Relaxed surfaces of PtGeTe (P213)

Miller indices refer to the conventional cell with roughly a = 6.3 Å. A slab's termination, or an adsorbate's site, needn't be the most stable one. Unless it was free, the lattice is the bulk crystal's, which may come from another functional.

A (100) slab with CH3 added as an adsorbate (CGe8H3Pt8Te8), relaxed in RPBE with the first 16 atoms held:
28
Lattice="6.3879 0 0 0 6.3879 0 0 0 25.4257" pbc="T T F"
Te 0.901 4.144 5.808
Ge 2.28 1.112 6.313
Pt 3.324 3.258 6.713
Pt 0.14 0.121 6.91
Te 4.041 5.677 7.348
Ge 5.656 2.495 7.35
Te 2.357 2.258 9.108
Ge 0.805 5.415 9.141
Pt 6.28 3.163 9.781
Pt 3.114 6.169 9.964
Te 5.602 0.66 10.621
Ge 3.981 3.86 10.632
Ge 2.406 0.666 12.293
Te 0.786 3.854 12.304
Pt 3.274 2.975 12.961
Pt 0.108 6.357 13.145
Ge 5.585 2.229 13.786
Te 4.005 5.455 13.772
Ge 0.756 5.579 15.542
Te 2.377 2.39 15.573
Pt 6.248 3.232 16.047
Pt 3.147 6.286 16.133
Ge 4.072 4.101 16.881
Te 5.54 0.822 17.114
C 3.701 3.849 18.845
H 3.754 2.786 19.108
H 2.707 4.247 19.08
H 4.463 4.405 19.408

A (100) slab with CH3 added as an adsorbate (CGe8H3Pt8Te8), relaxed in RPBE with the first 16 atoms held:
28
Lattice="6.3879 0 0 0 6.3879 0 0 0 25.4257" pbc="T T F"
Te 0.901 4.144 5.808
Ge 2.28 1.112 6.313
Pt 3.324 3.258 6.713
Pt 0.14 0.121 6.91
Te 4.041 5.677 7.348
Ge 5.656 2.495 7.35
Te 2.357 2.258 9.108
Ge 0.805 5.415 9.141
Pt 6.28 3.163 9.781
Pt 3.114 6.169 9.964
Te 5.602 0.66 10.621
Ge 3.981 3.86 10.632
Ge 2.406 0.666 12.293
Te 0.786 3.854 12.304
Pt 3.274 2.975 12.961
Pt 0.108 6.357 13.145
Ge 5.58 2.227 13.758
Te 4.009 5.503 13.835
Te 2.378 2.287 15.547
Ge 0.742 5.54 15.556
Pt 6.313 3.153 16.031
Pt 3.108 6.209 16.365
Ge 4.149 4.04 16.556
Te 5.589 0.788 17.149
C 2.435 0.009 18.393
H 2.034 1.017 18.552
H 1.656 5.657 18.611
H 3.289 6.241 19.064
